Relaxed structures from a DFT study of one Y atom on free-standing monolayer 1H-WS2 with one S vacancy in the upper face

They can include metastable forms and reference structures, such as a clean host or a free molecule. Learned potentials proposed many of the starting structures, and made any amorphous part.

A slab (S53W27Y, net moment 1 μB), relaxed in r2SCAN+rVV10:
81
Lattice="14.2655 8.2362 0 -14.2655 8.2362 0 0 0 17" pbc="T T F"
S 14.261 8.233 6.548
S -1.597 2.813 6.635
S -1.63 13.694 6.643
S 1.646 13.68 6.63
S -4.761 2.748 6.737
S 4.755 2.745 6.748
S 1.593 2.777 6.655
S -9.479 5.477 6.723
S -3.18 5.505 6.742
S 0.002 5.53 6.716
S 3.178 5.491 6.749
S 9.491 5.482 6.731
S -11.075 8.23 6.663
S -1.591 8.249 6.748
S 1.594 8.244 6.749
S 11.062 8.224 6.658
S -3.174 10.977 6.745
S 0.001 10.973 6.727
S 3.181 10.968 6.741
S -6.333 5.493 6.755
S 6.336 5.488 6.762
S -7.929 8.243 6.753
S -4.762 8.242 6.764
S 4.763 8.232 6.765
S 7.928 8.239 6.753
S -6.348 10.978 6.761
S 6.351 10.972 6.754
W -1.544 0.946 8.12
W 1.52 0.898 8.15
W 0.029 14.638 8.1
W -0.008 3.66 8.228
W 3.156 14.637 8.23
W -3.148 14.651 8.233
W 3.151 3.643 8.292
W -6.333 3.66 8.315
W -3.159 3.654 8.282
W 6.333 3.658 8.323
W -7.927 6.408 8.309
W -4.753 6.408 8.322
W -1.585 6.412 8.3
W 1.586 6.407 8.303
W 4.753 6.4 8.326
W 7.932 6.408 8.313
W -9.541 9.147 8.296
W 6.351 9.149 8.325
W -6.35 9.153 8.327
W -3.17 9.159 8.32
W 0.002 9.157 8.307
W 3.174 9.154 8.319
W 9.538 9.154 8.29
W -4.752 11.901 8.31
W -1.572 11.912 8.279
W 1.582 11.908 8.276
W 4.759 11.896 8.304
S -1.522 2.672 9.795
S 1.505 2.657 9.8
S -0.001 5.463 9.837
S 9.552 5.514 9.844
S -11.23 8.222 9.803
S 11.229 8.246 9.804
S 4.723 13.743 9.841
S -1.515 13.82 9.796
S 1.538 13.815 9.791
S -4.73 2.74 9.86
S 4.726 2.732 9.867
S -6.343 5.491 9.879
S -3.155 5.474 9.865
S 3.152 5.467 9.87
S 6.346 5.49 9.885
S -7.96 8.236 9.874
S -4.756 8.24 9.886
S -1.58 8.237 9.873
S 1.582 8.235 9.874
S 4.758 8.236 9.886
S 7.962 8.24 9.873
S -6.339 10.988 9.884
S -3.15 11.008 9.866
S 0.005 11.002 9.852
S 3.159 11.004 9.863
S 6.342 10.987 9.879
Y -0.142 16.318 10.452

A slab (S53W27Y, net moment 1 μB), relaxed in r2SCAN+rVV10:
81
Lattice="14.2655 8.2362 0 -14.2655 8.2362 0 0 0 17" pbc="T T F"
S -0.001 0.026 6.548
S -11.028 8.231 6.633
S 11.025 8.23 6.632
S -4.763 2.77 6.731
S -1.592 2.813 6.65
S 1.59 2.81 6.652
S 4.76 2.77 6.733
S -9.48 5.491 6.718
S -3.173 5.513 6.748
S -0.001 5.532 6.731
S 3.171 5.511 6.749
S 9.479 5.491 6.719
S -7.909 8.256 6.742
S 7.907 8.256 6.742
S -0.001 11.003 6.747
S 3.164 10.998 6.75
S -1.605 13.73 6.66
S 1.604 13.729 6.659
S -6.327 5.509 6.75
S 6.325 5.509 6.751
S -4.748 8.257 6.764
S -1.585 8.264 6.76
S 1.584 8.263 6.761
S 4.746 8.256 6.764
S -6.343 10.993 6.752
S -3.166 10.999 6.75
S 6.341 10.992 6.751
W -12.669 9.132 8.111
W 12.665 9.136 8.108
W -0.001 3.657 8.234
W -11.094 6.438 8.228
W 11.093 6.439 8.228
W 0.002 14.729 8.15
W -6.337 3.676 8.31
W -3.163 3.66 8.284
W 3.16 3.659 8.285
W 6.335 3.676 8.311
W -7.922 6.424 8.301
W -4.749 6.421 8.322
W -1.584 6.421 8.311
W 1.582 6.421 8.311
W 4.747 6.42 8.323
W 7.92 6.424 8.302
W -9.522 9.167 8.279
W -6.341 9.169 8.32
W -3.166 9.179 8.326
W -0.001 9.18 8.322
W 3.164 9.178 8.326
W 6.339 9.168 8.32
W 9.52 9.167 8.279
W -4.755 11.917 8.306
W -1.577 11.945 8.293
W 1.576 11.944 8.292
W 4.753 11.917 8.305
S -1.536 2.654 9.8
S 1.532 2.651 9.801
S -9.537 5.528 9.838
S -0.001 5.464 9.844
S 9.536 5.529 9.839
S -11.194 8.245 9.794
S 11.192 8.247 9.793
S -1.54 13.867 9.8
S 1.541 13.866 9.8
S -4.74 2.749 9.855
S 4.738 2.749 9.856
S -6.344 5.507 9.875
S -3.157 5.48 9.869
S 3.155 5.48 9.87
S 6.342 5.507 9.876
S -7.95 8.254 9.864
S -4.753 8.255 9.885
S -1.581 8.253 9.884
S 1.579 8.253 9.884
S 4.751 8.255 9.885
S 7.948 8.254 9.864
S -6.34 11.005 9.877
S -3.156 11.031 9.872
S -0.001 11.035 9.866
S 3.155 11.031 9.871
S 6.339 11.005 9.876
Y -0.009 0.234 10.452

A slab (S53W27Y, net moment 1 μB), relaxed in r2SCAN+rVV10:
81
Lattice="14.2655 8.2362 0 -14.2655 8.2362 0 0 0 17" pbc="T T F"
Y -0.047 14.639 5.957
S 0.009 0.078 7.755
S -1.607 2.752 7.846
S 1.607 2.767 7.836
S -11.049 8.256 7.807
S 11.056 8.252 7.809
S -1.607 13.681 7.794
S 1.601 13.692 7.807
S -4.766 2.754 7.897
S 4.769 2.756 7.894
S -9.491 5.489 7.88
S -6.33 5.491 7.908
S -3.171 5.49 7.909
S -0.001 5.488 7.899
S 3.171 5.495 7.907
S 6.33 5.493 7.908
S 9.49 5.489 7.883
S -7.904 8.24 7.896
S -4.748 8.231 7.92
S -1.586 8.227 7.918
S 1.584 8.229 7.916
S 4.748 8.234 7.918
S 7.906 8.24 7.898
S -6.336 10.98 7.908
S -3.171 10.966 7.904
S -0.006 10.959 7.891
S 3.168 10.969 7.902
S 6.337 10.98 7.907
W -12.668 9.118 9.328
W 12.673 9.091 9.337
W -0.014 14.721 9.328
W -3.165 3.644 9.45
W 0.002 3.619 9.419
W 3.166 3.648 9.446
W -11.109 6.446 9.393
W 11.106 6.448 9.398
W 9.515 9.148 9.44
W -9.512 9.15 9.437
W -1.57 11.898 9.448
W 1.561 11.903 9.44
W 6.343 3.662 9.467
W -7.924 6.41 9.457
W -4.75 6.399 9.48
W -1.583 6.391 9.473
W 1.582 6.393 9.472
W 4.75 6.402 9.479
W 7.922 6.41 9.459
W -0.001 9.149 9.474
W -6.336 9.152 9.475
W -3.165 9.151 9.481
W 3.163 9.152 9.479
W 6.335 9.153 9.475
W -4.746 11.903 9.458
W 4.744 11.905 9.456
W 7.922 11.896 9.469
S -1.536 13.828 10.945
S 1.526 13.831 10.937
S -1.548 2.634 10.96
S 1.552 2.643 10.963
S 0 5.437 11.013
S -9.55 5.521 10.992
S -6.348 5.489 11.034
S -3.159 5.46 11.035
S 3.159 5.463 11.032
S 6.346 5.49 11.034
S 9.545 5.518 10.996
S -11.168 8.235 10.97
S -7.943 8.238 11.023
S -4.753 8.234 11.043
S -1.58 8.227 11.041
S 1.58 8.228 11.039
S 4.751 8.237 11.042
S 7.942 8.239 11.023
S 11.168 8.231 10.98
S -9.521 10.968 11.015
S -6.331 10.991 11.03
S -3.156 11.006 11.027
S 0.002 11.005 11.026
S 3.148 11.011 11.021
S 6.328 10.992 11.03
S 9.521 10.967 11.018

A slab (S53W27Y, net moment 1 μB), relaxed in r2SCAN+rVV10:
81
Lattice="14.2655 8.2362 0 -14.2655 8.2362 0 0 0 17" pbc="T T F"
Y 12.693 7.329 6.015
S 0.09 0.052 7.689
S -1.595 2.784 7.742
S 11.004 8.273 7.736
S -1.599 13.63 7.736
S 1.613 13.7 7.742
S -4.782 2.772 7.824
S 1.624 2.788 7.761
S 4.768 2.753 7.839
S -9.493 5.487 7.823
S -3.176 5.497 7.838
S 0.005 5.508 7.823
S 3.177 5.502 7.845
S 6.324 5.491 7.848
S 9.472 5.469 7.804
S -11.039 8.249 7.762
S -7.912 8.237 7.845
S -1.588 8.228 7.849
S 7.884 8.242 7.831
S -3.186 10.943 7.83
S 0.009 10.946 7.824
S -6.349 10.968 7.848
S 3.172 10.974 7.839
S 6.332 10.983 7.849
S -6.34 5.496 7.851
S -4.759 8.225 7.859
S 1.589 8.234 7.851
S 4.743 8.239 7.859
W 12.704 9.136 9.227
W -0.002 14.671 9.227
W 1.595 0.921 9.26
W 0.009 3.636 9.334
W -11.112 6.426 9.334
W 11.102 6.41 9.309
W -3.161 3.643 9.369
W -6.347 3.665 9.408
W 3.168 3.657 9.387
W 6.34 3.661 9.41
W -7.93 6.409 9.406
W -4.754 6.396 9.419
W -1.583 6.394 9.401
W 1.585 6.401 9.406
W 4.75 6.408 9.42
W 7.922 6.41 9.39
W -6.341 9.146 9.42
W -3.172 9.141 9.415
W 0 9.144 9.408
W -9.515 9.151 9.387
W 3.162 9.158 9.419
W 6.331 9.155 9.416
W 9.489 9.167 9.369
W -4.753 11.893 9.39
W -1.582 11.871 9.369
W 1.574 11.914 9.369
W 4.746 11.905 9.401
S -1.534 2.635 10.876
S -4.738 2.735 10.949
S 1.544 2.666 10.903
S 0 5.441 10.939
S -9.554 5.516 10.939
S 9.551 5.514 10.919
S -11.185 8.241 10.903
S 11.185 8.235 10.855
S -0.001 11.002 10.949
S -1.541 13.805 10.855
S 1.515 13.827 10.877
S 4.74 2.737 10.961
S -6.349 5.488 10.978
S -3.154 5.452 10.961
S 3.159 5.472 10.973
S 6.35 5.494 10.972
S -7.948 8.236 10.973
S -4.754 8.228 10.985
S -1.582 8.223 10.974
S 1.578 8.23 10.978
S 4.748 8.242 10.985
S 7.944 8.239 10.96
S -6.332 10.989 10.972
S -3.159 10.997 10.96
S 3.144 11.015 10.961
S 6.33 10.992 10.974

A slab (S53W27Y, net moment 1 μB), relaxed in r2SCAN+rVV10:
81
Lattice="14.2655 8.2362 0 -14.2655 8.2362 0 0 0 17" pbc="T T F"
Y 0 1.801 6.018
S -1.663 2.807 7.731
S 1.661 2.807 7.731
S -11.057 8.223 7.738
S 11.055 8.223 7.738
S -0.001 16.363 7.693
S -6.346 5.496 7.846
S -3.196 5.523 7.828
S -0.001 5.535 7.801
S 3.194 5.523 7.828
S 6.344 5.496 7.846
S -7.918 8.237 7.835
S -1.594 8.25 7.846
S 1.592 8.25 7.846
S 7.915 8.237 7.835
S -9.475 10.99 7.821
S -6.337 10.978 7.848
S -3.177 10.968 7.842
S -0.001 10.965 7.837
S 3.175 10.968 7.842
S 6.335 10.977 7.848
S 9.473 10.99 7.821
S -4.769 13.712 7.82
S -1.605 13.669 7.759
S 1.603 13.669 7.759
S 4.767 13.712 7.82
S -4.764 8.244 7.856
S 4.762 8.244 7.856
W -1.563 0.903 9.222
W 1.561 0.902 9.222
W -0.001 3.653 9.305
W -3.146 14.645 9.331
W -0.001 14.624 9.258
W 3.144 14.645 9.331
W -3.194 3.67 9.365
W 3.192 3.67 9.365
W 6.346 3.663 9.405
W -7.937 6.408 9.398
W -4.764 6.411 9.413
W -1.591 6.406 9.387
W 1.589 6.405 9.387
W 4.762 6.411 9.413
W 7.935 6.408 9.398
W -9.531 9.15 9.365
W -6.35 9.153 9.416
W -3.175 9.153 9.418
W -0.001 9.151 9.408
W 3.173 9.153 9.418
W 6.348 9.153 9.416
W 9.529 9.15 9.365
W -4.752 11.897 9.403
W -1.585 11.899 9.385
W 1.583 11.899 9.385
W 4.75 11.897 9.403
W 7.918 11.899 9.405
S -4.738 2.734 10.945
S -1.54 2.667 10.852
S 1.538 2.667 10.851
S 4.736 2.734 10.945
S -0.001 5.443 10.916
S 9.552 5.514 10.937
S -11.217 8.246 10.873
S 11.215 8.246 10.873
S -1.538 13.8 10.902
S 1.536 13.8 10.902
S 4.711 13.75 10.937
S -6.355 5.493 10.972
S -3.164 5.471 10.957
S 3.162 5.471 10.957
S 6.353 5.493 10.972
S -7.967 8.24 10.959
S -4.765 8.238 10.982
S -1.584 8.224 10.969
S 1.582 8.224 10.969
S 4.762 8.238 10.982
S 7.965 8.24 10.958
S -6.34 10.989 10.975
S -3.16 10.999 10.971
S -0.001 10.997 10.959
S 3.158 10.999 10.971
S 6.338 10.989 10.975
